Relaxed structures: amorphous Si95N5 at 2.368 g/cm³

A learned potential made each cell by melting and quenching, and DFT then relaxed it at 0 K.

A cell of the glass, at a fixed density (N4Si93), relaxed in r2SCAN+rVV10:
97
Lattice="12.322 0 0 0 12.322 0 0 0 12.322" pbc="T T T"
Si 3.002 11.12 0.104
Si 0.494 1.679 0.205
Si 10.436 2.584 0.235
Si 0.566 8.298 0.179
Si 4.529 7.586 0.537
Si 1.385 3.876 0.694
Si 7.419 4.346 0.883
Si 12.025 5.473 1.124
Si 7.993 12.23 1.205
Si 6.059 1.397 1.425
N 8.823 5.128 1.541
Si 8.618 8.603 1.479
Si 6.811 10.194 1.525
Si 10.257 4.186 1.884
Si 2.645 11.901 2.264
Si 0.98 1.23 2.458
Si 0.354 8.828 2.463
Si 8.55 6.504 2.602
Si 10.424 9.658 2.724
Si 4.41 7.221 2.842
Si 6.38 3.438 2.904
Si 2.182 3.412 2.988
Si 9.477 11.806 3.036
Si 4.738 0.268 3.077
Si 0.191 6.566 3.108
Si 2.513 5.882 3.246
Si 6.372 5.994 3.281
Si 11.197 0.999 3.614
Si 2.083 10.099 3.585
Si 5.925 10.634 3.637
Si 10.383 3.154 3.989
Si 4.348 3.011 4.177
Si 10.376 6.503 4.253
Si 4.209 9.12 4.29
N 4.525 1.302 4.464
Si 8.014 2.75 4.49
Si 0.654 4.169 4.731
Si 7.909 11.263 4.811
Si 10.405 8.75 4.924
Si 2.383 5.756 5.543
Si 6.562 6.35 5.51
Si 1.26 11.054 5.569
Si 11.963 0.37 5.709
N 4.568 3.728 5.761
Si 7.388 0.907 5.944
Si 7.881 4.509 6.007
Si 4.973 0.708 6.089
Si 10.121 5.185 6.179
Si 0.034 9.162 6.192
Si 0.595 2.411 6.258
Si 4.589 5.413 6.337
Si 8.688 9.597 6.297
Si 1.815 7.735 6.501
Si 3.751 9.172 6.654
Si 3.2 11.491 6.905
Si 7.745 7.614 7.115
Si 4.365 2.633 7.159
Si 10.918 3.24 7.154
Si 10.661 0.159 7.707
Si 8.746 1.589 7.822
Si 2.216 2.428 7.938
Si 9.704 6.513 8.036
Si 7.651 3.639 8.139
N 5.116 5.533 8.056
Si 9.662 10.432 8.267
Si 11.737 9.423 8.42
Si 1.396 6.595 8.502
Si 6.049 6.949 8.635
Si 4.779 8.832 8.75
Si 5.407 3.936 8.771
Si 2.164 0.234 9.01
Si 1.503 4.314 9.202
Si 11.599 7.252 9.235
Si 12.134 0.871 9.412
Si 11.732 3.257 9.366
Si 1.373 10.212 9.409
Si 8.741 5.008 9.64
Si 2.686 8.224 9.645
Si 5.766 0.459 9.698
Si 8 1.11 10.08
Si 6.039 10.402 10.131
Si 8.48 10.059 10.308
Si 7.331 6.56 10.594
Si 4.748 3.967 11.029
Si 10.512 4.368 10.999
Si 2.555 4.827 11.246
Si 2.732 0.816 11.29
Si 8.418 2.982 11.466
Si 8.959 8.047 11.518
Si 9.203 11.978 11.493
Si 11.634 12.201 11.506
Si 4.928 1.67 11.625
Si 11.129 6.939 11.565
Si 0.879 10.411 11.634
Si 2.539 7.181 11.731
Si 5.867 5.719 12.149
Si 5.096 9.817 12.241

A cell of the glass, at a fixed density (N6Si95), relaxed in r2SCAN+rVV10:
101
Lattice="12.4503 0 0 0 12.4503 0 0 0 12.4503" pbc="T T T"
Si 9.625 4.877 0.078
Si 2.089 5.842 0.205
Si 9.112 7.153 0.548
Si 9.898 0.63 0.608
Si 2.83 0.971 0.6
N 5.78 7.61 0.602
Si 4.406 11.729 0.619
Si 10.612 10.771 0.8
Si 0.456 10.941 0.846
Si 11.862 1.841 0.93
Si 7.779 3.822 1
Si 7.331 10.884 1.117
Si 5.43 5.955 1.223
Si 6.221 0.484 1.42
Si 11.393 4.061 1.468
Si 5.718 9.197 1.483
N 4.258 10.187 1.477
N 6.893 5.127 1.823
Si 1.156 9.034 1.886
Si 0.659 5.505 2.059
Si 0.448 0.278 2.303
Si 8.82 2.099 2.286
Si 9.11 10.296 2.438
Si 8.675 7.983 2.72
Si 3.161 9.719 2.766
Si 2.611 0.942 2.935
Si 4.039 5.737 3.168
Si 0.035 7.495 3.247
Si 7.433 5.773 3.371
Si 6.935 1.468 3.482
Si 10.504 3.272 3.484
Si 6.415 8.499 3.544
Si 4.176 7.933 3.818
N 9.16 11.342 3.799
Si 1.941 4.835 3.882
Si 10.299 7.371 4.228
Si 2.785 11.467 4.286
Si 1.99 2.599 4.42
Si 12.243 12.12 4.427
Si 9.466 5.141 4.501
Si 7.748 12.075 4.567
Si 12.158 2.06 4.771
Si 5.672 5.354 4.792
Si 6.688 3.257 5.146
Si 6.466 10.234 5.081
N 1.223 11.374 5.145
Si 10.234 11.133 5.179
N 1.358 5.529 5.424
Si 1.091 7.28 5.379
Si 3.281 7.921 5.886
Si 4.494 11.182 5.884
Si 9.962 8.917 6.005
Si 8.594 4.138 6.438
Si 3.05 2.937 6.5
Si 8.852 0.08 6.564
Si 4.81 6.281 6.772
Si 1.013 10.687 6.773
Si 5.335 2.67 6.888
Si 12.156 8.621 6.873
Si 7.58 9.283 6.889
Si 11.809 2.041 7.032
Si 1.916 4.885 6.978
Si 3.149 9.818 7.184
Si 9.544 2.148 7.306
Si 4.765 0.454 7.374
Si 0.564 0.238 8.01
Si 5.993 7.876 8.018
Si 2.71 1.245 8.059
Si 7.749 11.257 8.127
Si 0.215 3.832 8.173
Si 8.106 5.068 8.649
Si 6.175 3.75 8.84
Si 2.733 6.196 8.805
Si 3.758 8.405 8.913
Si 11.626 7.784 8.986
Si 5.972 12.318 9.216
Si 11.59 5.479 9.409
Si 9.269 2.083 9.617
Si 7.559 7.163 9.588
Si 4.302 4.744 9.751
Si 9.568 8.53 9.777
Si 3.404 2.58 9.861
Si 6.975 1.872 10.047
Si 8.945 10.744 9.976
Si 1.239 3.251 10.216
Si 9.736 4.331 10.221
Si 12.395 12.431 10.229
Si 1.146 5.492 10.595
Si 10.088 0.214 10.725
Si 3.198 9.571 10.863
Si 0.116 8.463 11.04
Si 1.036 10.587 11.031
Si 5.121 10.97 10.971
Si 7.248 10.058 11.439
Si 0.901 1.522 11.683
Si 7.13 7.72 11.877
Si 10.454 8.747 11.978
Si 4.227 2.514 12.065
Si 4.133 4.824 12.123
Si 6.513 2.193 12.298
Si 2.043 8.112 12.366

A cell of the glass, at a fixed density (N4Si93), relaxed in r2SCAN+rVV10:
97
Lattice="12.322 0 0 0 12.322 0 0 0 12.322" pbc="T T T"
N 10.481 2.836 0.066
Si 12.235 8.021 0.168
Si 3.861 10.086 0.299
Si 12.009 2.092 0.413
Si 12.218 5.673 0.431
Si 8.621 7.459 0.384
Si 3.565 4.185 0.961
Si 9.144 2.285 1.115
Si 2.106 11.003 1.43
Si 5.05 8.551 1.567
Si 8.636 0.018 1.664
Si 4.559 6.223 1.675
Si 6.862 5.671 1.769
Si 6.262 0.013 1.997
Si 0.788 9.13 2.104
Si 12.139 2.034 2.735
Si 3.523 2.536 2.735
Si 8.545 7.153 2.66
Si 12.303 5.657 2.801
Si 2.799 0.234 3.104
Si 5.791 2.038 3.103
Si 9.424 3.41 3.205
Si 7.095 3.912 3.212
Si 9.524 11.124 3.406
Si 11.69 10.355 3.492
Si 10.125 5.687 3.624
Si 1.402 7.384 3.589
Si 3.453 6.225 3.744
Si 0.524 0.107 3.826
Si 5.822 8.884 3.808
Si 8.149 9.16 3.859
Si 4.961 11.676 3.953
Si 0.574 3.775 4.09
Si 2.895 4.044 4.407
N 4.896 10.086 4.696
Si 5.304 6.931 4.988
Si 5.943 1.005 5.261
Si 6.37 4.879 5.256
Si 9.354 2.85 5.475
Si 0.149 7.276 5.615
Si 10.054 11.967 5.573
Si 10.934 9.812 5.702
Si 12.226 0.826 5.939
Si 11.628 3.05 5.954
Si 10.062 6.45 6.022
Si 9.014 8.522 5.952
Si 8.192 0.92 6.21
Si 4.342 4.051 6.232
Si 8.417 4.735 6.406
Si 4.392 9.962 6.38
Si 4.317 1.819 6.787
Si 2.115 0.753 7.057
Si 1.182 5.763 7.105
Si 4.741 7.651 7.123
Si 0.372 9.358 7.13
Si 2.311 10.658 7.092
Si 3.387 5.725 7.588
Si 0.087 3.833 8.007
Si 8.137 8.953 8.109
Si 5.144 11.396 8.209
Si 8.574 0.428 8.487
Si 10.717 6.775 8.501
Si 0.597 7.46 8.546
Si 8.527 3.933 8.558
Si 10.917 0.556 8.672
Si 6.489 7.44 8.668
Si 1.798 2.372 8.806
Si 5.267 1.369 8.863
Si 11.445 10.593 8.896
Si 7.255 10.869 8.9
Si 3.237 10.474 9.241
Si 10.635 4.59 9.377
Si 2.949 4.431 9.545
Si 10.002 8.771 9.464
Si 7.46 2.134 9.565
Si 7.189 5.438 9.593
Si 1.047 10.508 10.205
Si 5.091 4.859 10.391
Si 5.302 7.262 10.692
Si 1.289 8.245 10.651
Si 3.525 8.717 10.729
Si 10.648 0.049 10.932
Si 4.314 1.329 11.012
Si 1.964 1.532 10.977
Si 7.051 10.591 11.201
Si 10.421 4.476 11.729
Si 1.72 4.395 11.794
Si 8.138 5.275 11.826
Si 10.157 8.889 11.791
N 1.038 2.765 11.864
Si 7.467 2.903 11.908
Si 1.011 11.972 11.948
Si 5.211 3.226 12.005
Si 9.141 11.041 12.101
N 11.791 0.446 12.188
Si 6.619 8.472 12.17
Si 5.328 11.858 12.195

A cell of the glass, at a fixed density (N6Si95), relaxed in r2SCAN+rVV10:
101
Lattice="12.4503 0 0 0 12.4503 0 0 0 12.4503" pbc="T T T"
Si 0.791 3.188 0.038
Si 6.449 1.657 0.436
Si 1.447 6.623 0.394
Si 3.863 9.717 0.625
Si 3.239 0.434 0.727
Si 10.759 8.766 0.719
Si 4.303 2.477 0.843
Si 0.252 10.032 0.844
N 6.959 0.05 1.049
Si 1.041 1.054 0.982
Si 10.057 1.832 0.983
Si 8.71 12.303 1.035
Si 8.337 5.426 1.117
Si 8.076 3.055 1.302
Si 6.544 7.092 1.466
Si 1.975 8.64 1.459
Si 12.177 4.151 2.065
Si 1.837 5.186 2.248
Si 3.926 11.356 2.34
Si 6.224 11.55 2.336
Si 12.229 11.808 2.268
Si 3.777 3.891 2.622
Si 10.155 5.535 2.665
Si 10.339 7.864 2.775
Si 6.652 9.169 2.831
Si 5.49 5.528 2.899
Si 10.067 12.321 2.969
Si 1.253 0.902 3.291
Si 8.009 2.416 3.583
Si 1.683 8.407 3.812
Si 12.33 2.688 3.854
Si 8.628 8.864 3.997
Si 6.685 0.527 4.085
Si 10.206 1.785 4.311
Si 7.025 4.388 4.291
Si 2.304 6.271 4.254
Si 11.902 8.502 4.315
Si 2.993 12.172 4.415
Si 11.728 10.804 4.543
Si 5.114 9.002 4.674
Si 9.069 5.346 4.792
Si 3.739 3.14 4.918
Si 4.597 6.646 4.887
Si 9.484 10.85 4.862
Si 4.748 1.08 5.229
Si 2.913 9.479 5.472
Si 1.443 3.016 5.635
N 2.332 11.117 5.671
Si 7.58 11.76 5.819
Si 5.401 4.588 5.921
Si 8.822 7.473 5.863
Si 1.391 5.28 6.155
Si 0.675 11.468 6.266
Si 11.094 7.939 6.448
Si 6.223 9.963 6.504
Si 10.531 1.81 6.649
Si 10.015 4.189 6.564
Si 11.736 5.719 6.87
Si 0.454 1.303 7.001
N 2.992 8.681 7.039
Si 3.631 7.052 7.109
N 7.435 0.45 7.157
Si 5.681 0.771 7.408
N 2.47 5.824 7.456
Si 7.224 8.156 7.495
Si 11.899 9.863 7.665
Si 8.976 0.6 7.985
Si 6.297 4.625 8.132
Si 4.988 11.039 8.195
Si 8.658 5.075 8.287
Si 5.51 6.828 8.494
Si 9.933 10.876 8.58
Si 3.034 9.527 8.678
Si 5.412 2.557 8.952
Si 2.19 5.006 8.995
Si 12.311 4.997 9.007
Si 1.454 1.296 9.167
Si 8.461 9.066 9.225
Si 0.726 8.847 9.37
Si 3.143 2.903 9.456
N 11.397 3.629 9.588
Si 9.394 6.955 9.63
Si 2.045 11.537 9.85
Si 11.756 7.049 9.863
Si 8.776 1.721 10.017
Si 9.684 3.871 9.99
Si 4.32 7.82 10.26
Si 5.904 11.509 10.327
Si 12.235 2.379 10.503
Si 6.572 1.337 10.593
Si 10.688 11.276 10.747
Si 2.885 6.039 11.019
Si 0.365 10.468 11.023
Si 7.278 9.777 11.143
Si 10.54 1.041 11.313
Si 3.79 11.449 11.418
Si 9.6 5.632 11.609
Si 3.074 3.713 11.692
Si 11.6 6.815 12.139
Si 5.626 8.404 12.148
Si 9.224 10.341 12.31

A cell of the glass, at a fixed density (N4Si94), relaxed in r2SCAN+rVV10:
98
Lattice="12.3651 0 0 0 12.3651 0 0 0 12.3651" pbc="T T T"
Si 2.312 11.409 0.075
Si 12.319 11.494 0.237
Si 1.056 2.471 0.566
Si 8.048 11.393 0.617
Si 3.004 1.181 0.748
Si 8.326 1.305 0.762
N 6.913 2.361 0.86
Si 3.433 7.749 0.898
Si 11.376 9.68 1.211
Si 6.123 10.223 1.176
Si 5.117 6.108 1.276
Si 9.938 4.243 1.539
Si 7.803 8.59 1.571
Si 12.131 0.861 1.689
Si 11.809 5.647 1.697
Si 10.082 1.949 2.201
Si 9.364 10.264 2.183
Si 6.56 3.09 2.431
Si 0.753 3.875 2.413
Si 6.951 6.74 2.554
Si 4.691 4.482 2.893
Si 8.166 4.794 2.973
Si 2.574 8.379 2.984
Si 0.345 9.246 3.048
Si 3.264 1.324 3.086
Si 5.797 10.815 3.366
Si 11.768 7.131 3.498
Si 2.726 3.524 3.607
Si 1.08 0.665 3.674
N 6.605 1.856 3.664
Si 5.339 0.651 4.001
Si 12.063 2.534 4.092
Si 1.58 6.716 4.247
Si 4.446 9.123 4.262
Si 9.739 11.21 4.345
Si 9.892 1.192 4.495
Si 6.071 7.4 4.56
Si 7.787 2.122 4.931
Si 7.578 10.437 4.888
Si 11.787 10.231 5.018
Si 4.983 5.438 5.081
Si 8.597 4.305 5.28
Si 10.263 7.11 5.304
Si 8.043 8.174 5.512
Si 0.707 12.054 5.744
Si 2.299 3.675 5.95
Si 2.855 5.87 5.965
Si 0.028 3.494 6.154
Si 5.925 0.279 6.252
Si 1.583 7.966 6.296
N 6.755 11.103 6.308
N 7.047 1.605 6.435
Si 10.596 4.995 6.392
Si 3.576 9.278 6.416
Si 11.667 8.456 6.625
Si 9.985 1.274 7.006
Si 2.519 11.266 6.986
Si 5.291 4.47 7.209
Si 9.736 11.412 7.214
Si 12.263 1.419 7.251
Si 7.605 4.63 7.39
Si 4.106 0.505 7.644
Si 3.638 2.811 7.692
Si 7.988 2.325 7.755
Si 7.466 8.319 7.785
Si 7.638 10.67 7.773
Si 5.121 8.38 8.082
Si 1.746 6.391 8.162
Si 11.332 10.106 8.188
Si 4.18 6.245 8.304
Si 10.888 6.135 8.431
Si 8.48 6.369 8.706
Si 1.217 10.362 8.794
Si 0.389 1.148 9.543
Si 2.197 8.378 9.518
Si 6.866 11.689 9.699
Si 4.474 12.043 9.78
Si 2.975 3.297 9.942
Si 4.239 9.585 9.927
Si 7.545 1.592 9.955
Si 2.043 11.991 10.204
Si 10.41 10.163 10.267
Si 11.496 4.85 10.372
Si 3.787 5.443 10.448
Si 11.119 0.022 10.735
Si 0.726 3.133 10.665
Si 7.932 5.858 10.927
Si 8.194 10.203 10.961
Si 4.218 1.664 11.184
Si 9.482 1.774 11.167
Si 2.181 6.968 11.437
Si 9.588 4.166 11.549
Si 6.21 2.765 11.648
Si 5.797 5.104 11.607
Si 8.55 7.966 11.831
Si 10.897 8.34 11.75
Si 12.298 6.441 11.871
Si 4.157 9.753 12.299

A cell of the glass, at a fixed density (N6Si95), relaxed in r2SCAN+rVV10:
101
Lattice="12.4503 0 0 0 12.4503 0 0 0 12.4503" pbc="T T T"
Si 4.416 3.162 0.007
N 9.111 2.553 0.252
Si 6.794 12.372 0.432
Si 10.598 3.445 0.538
Si 3.101 9.477 0.597
Si 10.019 7.119 1.201
Si 8.121 1.646 1.41
Si 1.819 5.749 1.434
Si 11.811 8.62 1.413
Si 10.93 0.101 1.738
Si 0.579 1.301 1.789
Si 1.6 8.018 1.782
Si 6.668 5.485 1.989
Si 10.5 5.044 2.162
Si 4.192 2.8 2.337
Si 3.676 10.974 2.343
Si 5.986 11.11 2.268
Si 2.84 0.763 2.398
Si 8.181 7.199 2.591
Si 11.205 10.437 2.705
Si 7.145 3.319 2.776
Si 6.45 8.749 2.792
Si 0.241 4.963 2.915
Si 3.46 5.03 2.919
Si 8.305 0.092 3.188
Si 5.083 6.741 3.157
N 5.65 2.517 3.32
N 6.538 12.232 3.499
Si 0.438 2.762 3.624
Si 9.128 4.236 3.87
Si 9.121 10.447 3.866
Si 1.826 8.112 4.078
Si 5.676 1.056 4.329
Si 3.317 9.837 4.542
Si 10.767 2.775 4.636
Si 12.336 11.06 4.604
Si 3.315 0.843 4.708
Si 1.228 5.983 4.82
Si 8.794 6.423 4.774
Si 9.311 1.037 5.048
Si 7.237 9.166 4.982
Si 2.149 2.721 5.352
Si 0.083 8.877 5.356
Si 5.108 6.505 5.473
Si 2.006 11.554 5.49
Si 3.18 4.891 5.562
Si 10.312 11.528 5.643
Si 10.647 7.487 5.871
Si 5.054 9 5.905
Si 7.201 1.264 6.089
Si 7.173 5.655 6.335
Si 12.065 5.729 6.577
Si 11.456 3.495 6.706
Si 8.443 9.346 7.032
Si 7.368 3.366 7.11
N 9.978 8.537 7.118
Si 0.894 2.227 7.318
Si 7.32 11.633 7.35
Si 0.816 12.27 7.393
Si 0.85 8.632 7.634
Si 11.057 11.518 7.805
Si 9.585 2.955 7.88
Si 2.913 5.149 7.936
Si 5.519 10.182 7.855
Si 4.085 1.526 8.081
Si 0.992 6.41 8.309
Si 11.106 9.184 8.323
Si 6.927 6.475 8.517
Si 5.669 3.182 8.723
Si 7.091 8.763 8.825
N 1.448 11.612 8.837
Si 10.172 0.917 8.936
Si 2.453 3.03 8.86
Si 4.917 5.446 9.102
Si 2.01 9.994 9.153
Si 8.053 0.052 9.414
Si 4.222 10.393 9.72
Si 9.787 4.066 9.825
Si 3.758 0.281 10.106
Si 6.759 1.806 10.218
Si 8.226 5.7 10.344
Si 11.003 8.171 10.425
Si 1.444 12.342 10.424
Si 0.211 6.424 10.523
Si 11.744 0.865 10.734
Si 11.583 4.434 11.129
Si 4.418 6.541 11.143
Si 2.328 3.444 11.229
Si 7.364 9.143 11.159
Si 8.237 3.17 11.295
N 7.325 4.673 11.448
Si 8.269 11.314 11.41
Si 9.046 7.508 11.528
Si 4.9 8.88 11.46
Si 1.52 10.234 11.472
Si 2.212 5.765 11.611
Si 5.167 1.083 11.725
Si 11.769 9.768 11.874
Si 10.556 11.73 12.032
Si 0.269 2.491 12.109
Si 5.856 5.055 12.288
